Relaxed crystal structures

Nd2Sb (I4/mmm), relaxed in PBE:
{"group": "I4/mmm", "cell": {"a": 4.576, "c": 17.778}, "sites": [["Nd", "4c", 0, 0.5, 0], ["Nd", "4e", 0, 0, 0.1792], ["Sb", "4e", 0, 0, 0.3616]]}

Ca2Sb (I4/mmm), relaxed in PBE:
{"group": "I4/mmm", "cell": {"a": 4.779, "c": 16.739}, "sites": [["Ca", "4c", 0, 0.5, 0], ["Ca", "4e", 0, 0, 0.1752], ["Sb", "4e", 0, 0, 0.3644]]}

NdScSb (I4/mmm), relaxed in PBE:
{"group": "I4/mmm", "cell": {"a": 4.466, "c": 16.577}, "sites": [["Sc", "4c", 0, 0.5, 0], ["Nd", "4e", 0, 0, 0.1756], ["Sb", "4e", 0, 0, 0.3739]]}

NdTe2 (I4/mmm), relaxed in PBE:
{"group": "I4/mmm", "cell": {"a": 4.502, "c": 18.507}, "sites": [["Te", "4c", 0, 0.5, 0], ["Te", "4e", 0, 0, 0.1865], ["Nd", "4e", 0, 0, 0.3626]]}

NdSbTe (I4/mmm), relaxed in PBE:
{"group": "I4/mmm", "cell": {"a": 4.351, "c": 19.226}, "sites": [["Sb", "4c", 0, 0.5, 0], ["Te", "4e", 0, 0, 0.1888], ["Nd", "4e", 0, 0, 0.3618]]}

NdAsTe (I4/mmm), relaxed in PBE:
{"group": "I4/mmm", "cell": {"a": 4.178, "c": 18.706}, "sites": [["As", "4c", 0, 0.5, 0], ["Te", "4e", 0, 0, 0.1889], ["Nd", "4e", 0, 0, 0.3732]]}

LaSbTe (I4/mmm), relaxed in PBE:
{"group": "I4/mmm", "cell": {"a": 4.425, "c": 19.342}, "sites": [["Sb", "4c", 0, 0.5, 0], ["Te", "4e", 0, 0, 0.1867], ["La", "4e", 0, 0, 0.3612]]}

PrSbTe (I4/mmm), relaxed in PBE:
{"group": "I4/mmm", "cell": {"a": 4.373, "c": 19.351}, "sites": [["Sb", "4c", 0, 0.5, 0], ["Te", "4e", 0, 0, 0.1887], ["Pr", "4e", 0, 0, 0.362]]}
